Relaxed structures: C2/c VS4(11-1) on Immm CsO(011)

2 cells of VS4(11-1) on 7 of CsO(011), with [1-10] along [31-1]; the film is strained by +1.3% and −1.5% in the plane and +0.7% along its normal. The learned potential PET-MAD placed the film on the substrate, for up to three pairs of terminations. DFT then relaxed up to 6 Å on each side of the interface, with the rest of the substrate held and the rest of the film rigid, and the same atoms of each slab alone.

The interface (56 Cs, 56 O, 128 S and 32 V atoms), relaxed in r2SCAN+rVV10:
272
Lattice="-6.4211 -4.9187 0 10.7018 -14.7561 0 0 0 53.76" pbc="T T F"
Cs 4.264 -18.096 6.57
Cs 2.123 -13.177 6.57
Cs 6.404 -13.177 6.57
Cs -0.017 -8.258 6.57
Cs 4.264 -8.258 6.57
Cs -2.157 -3.34 6.57
Cs 2.123 -3.34 6.57
O 4.261 -15.022 7.293
O 8.541 -15.022 7.293
O -2.16 -10.103 7.293
O 2.12 -10.103 7.293
O 6.401 -10.103 7.293
O -4.301 -5.184 7.293
O -0.02 -5.184 7.293
O 4.262 -14.012 8.409
O 8.543 -14.011 8.409
O -2.159 -9.093 8.409
O 2.122 -9.093 8.409
O 6.402 -9.093 8.409
O -4.299 -4.174 8.409
O -0.019 -4.174 8.409
Cs 2.128 -15.917 9.051
Cs 6.408 -15.917 9.051
Cs -0.013 -10.999 9.051
Cs 4.268 -10.999 9.051
Cs -2.153 -6.08 9.051
Cs 2.128 -6.08 9.051
Cs -0.013 -1.161 9.051
Cs 4.281 -13.858 11.514
Cs 8.561 -13.858 11.514
Cs -2.14 -8.94 11.514
Cs 2.14 -8.94 11.514
Cs 6.421 -8.94 11.514
Cs -4.281 -4.021 11.514
Cs 0 -4.021 11.514
O 2.14 -15.764 12.15
O 6.421 -15.764 12.15
O 0 -10.846 12.15
O 4.281 -10.846 12.15
O -2.14 -5.927 12.15
O 2.14 -5.927 12.15
O 0 -1.008 12.15
O 2.14 -14.787 13.296
O 6.421 -14.787 13.296
O 0 -9.868 13.296
O 4.281 -9.868 13.296
O -2.14 -4.949 13.296
O 2.14 -4.949 13.296
O 0 -0.03 13.296
Cs 4.281 -16.693 13.932
Cs 2.14 -11.774 13.932
Cs 6.421 -11.774 13.932
Cs -4.281 -6.855 13.932
Cs 0 -6.855 13.932
Cs 4.281 -6.855 13.932
Cs -2.14 -1.937 13.932
Cs 4.281 -19.553 16.371
Cs 2.14 -14.634 16.371
Cs 6.421 -14.634 16.371
Cs 0 -9.716 16.371
Cs 4.281 -9.716 16.371
Cs -2.14 -4.797 16.371
Cs 2.14 -4.797 16.371
O 4.281 -16.54 17.007
O 2.14 -11.622 17.007
O 6.421 -11.621 17.007
O -4.281 -6.703 17.007
O 0 -6.703 17.007
O 4.281 -6.703 17.007
O -2.14 -1.784 17.007
O 4.281 -15.563 18.153
O 8.561 -15.563 18.153
O -2.14 -10.644 18.153
O 2.14 -10.644 18.153
O 6.421 -10.644 18.153
O -4.281 -5.725 18.153
O 0 -5.725 18.153
Cs 6.421 -17.469 18.789
Cs 0 -12.55 18.789
Cs 4.281 -12.55 18.789
Cs 8.561 -12.55 18.789
Cs -2.14 -7.631 18.789
Cs 2.14 -7.631 18.789
Cs 0 -2.713 18.789
Cs 4.221 -15.429 21.227
Cs 8.554 -15.368 21.208
Cs 0.105 -5.565 21.247
Cs -4.228 -5.529 21.199
Cs -2.083 -10.523 21.349
Cs 6.351 -10.504 21.316
Cs 2.085 -10.528 21.378
O 6.381 -17.337 21.828
O 0.062 -2.498 21.805
O 4.208 -12.488 21.897
O 8.537 -12.471 21.887
O -2.062 -7.486 21.872
O -0.031 -12.534 22.046
O 2.186 -7.536 21.975
O 2.109 -16.365 22.939
O 6.393 -16.31 22.881
O -2.071 -6.411 22.883
O 0.033 -1.474 22.868
O 4.23 -11.504 22.988
O 2.183 -6.476 23.005
O -0.011 -11.499 23.092
Cs -2.081 -3.394 23.575
Cs 6.365 -13.389 23.721
Cs 2.184 -3.283 23.745
Cs 4.295 -18.189 23.798
Cs 2.143 -13.421 23.876
Cs 0.016 -8.224 23.857
Cs 4.226 -8.357 23.978
S 8.182 -12.493 26.611
S 5.216 -11.261 26.601
S 2.021 -11.178 26.617
S 2.785 -5.278 26.619
S -0.179 -4.063 26.616
S -3.375 -3.977 26.696
S 4.793 -13.192 27.123
S 4.885 -16.586 27.22
S -0.522 -9.238 27.228
S -0.586 -5.973 27.206
S -3.545 -8.418 27.613
S -2.735 -2.297 27.645
S 1.864 -15.677 27.657
S 2.599 -9.553 27.686
S 5.325 -7.491 27.746
S -0.08 -0.096 27.782
V 5.898 -18.297 28.528
V 3.216 -17.713 28.485
V 6.454 -12.104 28.451
V 3.76 -11.518 28.466
V 0.563 -10.897 28.497
V -2.149 -10.4 28.483
V 1.08 -4.835 28.474
V -1.617 -4.252 28.499
S 4.919 -16.242 29.225
S 7.584 -14.069 29.248
S -0.487 -8.88 29.229
S 1.954 -12.88 29.257
S 2.239 -6.769 29.313
S -3.447 -5.566 29.357
S 4.234 -19.411 29.785
S -1.067 -12.075 29.753
S 5.421 -10.432 29.779
S 0.058 -3.114 29.75
S 5.005 -12.351 30.302
S 8.143 -12.442 30.311
S 2.078 -11.171 30.33
S 2.802 -5.111 30.325
S -0.35 -5.012 30.35
S -3.284 -3.813 30.354
S 8.644 -16.324 32.264
S 5.724 -15.081 32.263
S 2.518 -14.966 32.285
S 3.293 -8.946 32.264
S 0.373 -7.703 32.263
S -2.833 -7.588 32.285
S 5.245 -16.982 32.83
S 0.019 -12.947 32.822
S -0.106 -9.604 32.83
S -5.332 -5.569 32.822
S 8.781 -14.547 33.239
S 3.43 -7.169 33.239
S 3.155 -13.315 33.277
S -2.196 -5.937 33.277
S 5.822 -11.209 33.43
S 0.471 -3.831 33.43
V 6.973 -15.874 34.107
V 4.26 -15.252 34.127
V 1.083 -14.606 34.131
V 4.79 -9.152 34.097
V 1.622 -8.496 34.107
V -1.091 -7.874 34.127
V -4.268 -7.228 34.131
V -0.561 -1.774 34.097
S 0.045 -12.553 34.812
S -5.306 -5.175 34.812
S 2.45 -16.585 34.975
S 2.723 -10.432 34.964
S -2.901 -9.207 34.975
S -2.628 -3.054 34.964
S 5.978 -14.149 35.405
S 5.859 -10.803 35.414
S 0.627 -6.771 35.405
S 0.508 -3.426 35.414
S 8.713 -16.157 35.948
S 3.362 -8.779 35.948
S 5.507 -16.052 35.97
S 2.577 -14.818 35.969
S 0.157 -8.674 35.97
S -2.774 -7.44 35.969
S 9.47 -13.798 37.948
S 3.824 -12.697 37.927
S 0.904 -11.454 37.926
S 4.119 -6.42 37.948
S -1.527 -5.318 37.927
S -4.447 -4.076 37.926
S 0.425 -13.355 38.493
S 6.971 -11.779 38.485
S -4.926 -5.977 38.493
S 1.62 -4.401 38.485
S 3.686 -17.066 38.94
S 3.961 -10.92 38.902
S -1.665 -9.688 38.94
S -1.389 -3.542 38.902
S 6.353 -14.96 39.093
S 1.002 -7.582 39.093
V 4.791 -19.003 39.79
V 8.035 -13.438 39.794
V 5.321 -12.903 39.76
V 2.153 -12.247 39.77
V -0.56 -11.625 39.79
V 2.684 -6.06 39.794
V -0.03 -5.525 39.76
V -3.198 -4.869 39.77
S 6.997 -11.385 40.475
S 1.646 -4.007 40.475
S 9.402 -15.418 40.638
S 3.254 -14.183 40.627
S 4.051 -8.039 40.638
S -2.097 -6.805 40.627
S 6.509 -17.9 41.068
S 6.39 -14.555 41.077
S 1.158 -10.522 41.068
S 1.039 -7.177 41.077
S 9.529 -13.65 41.632
S 3.894 -12.53 41.611
S 0.688 -12.425 41.633
S 4.178 -6.272 41.632
S -1.457 -5.152 41.611
S -4.663 -5.047 41.633
S 4.427 -16.3 43.473
S 1.467 -15.123 43.488
S 4.735 -10.068 43.511
S -0.923 -8.922 43.473
S -3.884 -7.745 43.488
S -0.616 -2.69 43.511
S 7.571 -15.419 44.084
S 7.466 -12.104 44.078
S 2.22 -8.041 44.084
S 2.115 -4.726 44.078
S 4.546 -14.566 44.516
S -0.805 -7.188 44.516
S 1.594 -11.226 44.605
S 5.321 -8.44 44.565
S -3.757 -3.848 44.605
S -0.03 -1.062 44.565
V 5.908 -16.573 45.325
V 2.731 -15.892 45.339
V 0.557 -9.195 45.325
V -2.62 -8.514 45.339
V 6.45 -10.39 45.366
V 3.272 -9.735 45.364
V 1.099 -3.012 45.366
V -2.079 -2.357 45.364
S 3.849 -17.842 46.138
S 7.586 -15.079 46.085
S -1.502 -10.464 46.138
S 2.236 -7.702 46.085
S 4.651 -11.726 46.186
S -0.7 -4.348 46.186
S 1.696 -14.181 46.622
S 1.609 -10.888 46.603
S -3.655 -6.803 46.622
S -3.742 -3.51 46.603
S 4.464 -16.22 47.184
S 7.717 -11.154 47.226
S 4.74 -9.987 47.227
S -0.887 -8.842 47.184
S 2.366 -3.776 47.226
S -0.611 -2.609 47.227

The strained slab of C2/c VS4(11-1) alone (128 S and 32 V atoms), relaxed in r2SCAN+rVV10:
160
Lattice="-6.4211 -4.9187 0 10.7018 -14.7561 0 0 0 33.6" pbc="T T F"
S 8.177 -12.52 6.502
S 5.22 -11.324 6.519
S 2.054 -11.226 6.537
S 2.825 -5.142 6.501
S -0.131 -3.947 6.519
S -3.296 -3.848 6.537
S 4.885 -16.577 7.11
S 4.816 -13.233 7.069
S -0.467 -9.199 7.11
S -0.535 -5.855 7.069
S 1.866 -15.723 7.564
S 2.628 -9.606 7.597
S -3.486 -8.345 7.564
S 5.322 -7.442 7.628
S -2.723 -2.228 7.597
S -0.028 -0.064 7.629
V 5.94 -18.268 8.391
V 3.231 -17.721 8.366
V 6.474 -12.137 8.363
V 3.774 -11.559 8.384
V 0.589 -10.89 8.391
V -2.12 -10.343 8.366
V 1.122 -4.76 8.363
V -1.577 -4.182 8.384
S 4.921 -16.244 9.112
S -0.431 -8.866 9.112
S 7.613 -14.093 9.157
S 1.955 -12.901 9.182
S 2.261 -6.715 9.157
S -3.396 -5.522 9.183
S 4.285 -19.426 9.634
S -1.067 -12.049 9.633
S 5.439 -10.456 9.674
S 0.088 -3.078 9.674
S 8.184 -12.474 10.221
S 5.029 -12.366 10.227
S 2.078 -11.187 10.246
S 2.834 -5.096 10.221
S -0.322 -4.987 10.228
S -3.272 -3.809 10.246
S 5.809 -15.048 12.116
S 2.603 -14.933 12.138
S 3.378 -8.913 12.116
S 0.458 -7.67 12.116
S -2.748 -7.555 12.138
S -1.973 -1.535 12.116
S 5.33 -16.949 12.683
S 0.104 -12.914 12.675
S -0.021 -9.571 12.683
S -5.247 -5.536 12.675
S 8.866 -14.514 13.092
S 3.24 -13.282 13.13
S 3.515 -7.136 13.092
S -2.111 -5.904 13.13
S 5.907 -11.176 13.283
S 0.556 -3.798 13.283
V 7.058 -15.841 13.96
V 4.345 -15.219 13.979
V 1.168 -14.573 13.984
V 4.875 -9.119 13.95
V 1.707 -8.463 13.96
V -1.006 -7.841 13.979
V -4.183 -7.195 13.984
V -0.476 -1.741 13.95
S 0.13 -12.52 14.665
S -5.221 -5.142 14.665
S 2.535 -16.552 14.827
S 2.808 -10.399 14.817
S -2.816 -9.174 14.827
S -2.543 -3.021 14.817
S 6.062 -14.117 15.258
S 5.944 -10.771 15.267
S 0.711 -6.739 15.258
S 0.593 -3.393 15.267
S 8.798 -16.124 15.801
S 5.592 -16.019 15.822
S 2.662 -14.785 15.822
S 3.447 -8.746 15.801
S 0.241 -8.641 15.822
S -2.689 -7.407 15.822
S 9.555 -13.766 17.801
S 3.909 -12.664 17.779
S 0.989 -11.421 17.779
S 4.204 -6.388 17.801
S -1.442 -5.286 17.779
S -4.362 -4.043 17.779
S 0.51 -13.322 18.346
S 7.056 -11.746 18.338
S -4.841 -5.944 18.346
S 1.705 -4.368 18.338
S 3.771 -17.033 18.792
S 4.046 -10.887 18.755
S -1.58 -9.655 18.792
S -1.305 -3.509 18.755
S 6.438 -14.927 18.946
S 1.087 -7.549 18.946
V 4.876 -18.97 19.642
V 8.12 -13.405 19.647
V 5.406 -12.87 19.613
V 2.238 -12.214 19.623
V -0.475 -11.592 19.642
V 2.769 -6.027 19.647
V 0.055 -5.492 19.613
V -3.113 -4.836 19.623
S 7.082 -11.352 20.328
S 1.731 -3.974 20.328
S 9.487 -15.385 20.49
S 3.339 -14.15 20.48
S 4.136 -8.007 20.49
S -2.012 -6.772 20.48
S 6.593 -17.867 20.92
S 6.475 -14.522 20.93
S 1.242 -10.49 20.92
S 1.124 -7.144 20.93
S 9.614 -13.617 21.485
S 3.978 -12.497 21.464
S 0.772 -12.392 21.485
S 4.263 -6.239 21.485
S -1.373 -5.119 21.464
S -4.578 -5.014 21.485
S 4.512 -16.267 23.326
S 1.552 -15.09 23.341
S -0.839 -8.889 23.326
S -3.799 -7.712 23.341
S 4.82 -10.035 23.363
S -0.531 -2.657 23.363
S 7.656 -15.386 23.936
S 7.551 -12.072 23.931
S 2.305 -8.008 23.936
S 2.2 -4.694 23.931
S 4.631 -14.533 24.368
S 5.405 -8.408 24.417
S -0.72 -7.155 24.368
S 0.055 -1.03 24.417
S 1.679 -11.193 24.458
S -3.672 -3.815 24.458
V 5.993 -16.54 25.178
V 2.816 -15.859 25.192
V 6.534 -10.357 25.219
V 3.357 -9.702 25.217
V 0.642 -9.162 25.178
V -2.535 -8.481 25.192
V 1.183 -2.979 25.219
V -1.994 -2.324 25.217
S 7.671 -15.047 25.938
S 2.32 -7.669 25.938
S 3.934 -17.809 25.991
S 4.736 -11.693 26.038
S -1.417 -10.432 25.991
S -0.615 -4.315 26.038
S 1.78 -14.148 26.475
S 1.693 -10.855 26.456
S -3.571 -6.77 26.475
S -3.657 -3.477 26.456
S 4.548 -16.187 27.037
S -0.802 -8.809 27.037
S 7.802 -11.121 27.079
S 4.825 -9.954 27.08
S 2.451 -3.743 27.079
S -0.526 -2.577 27.08
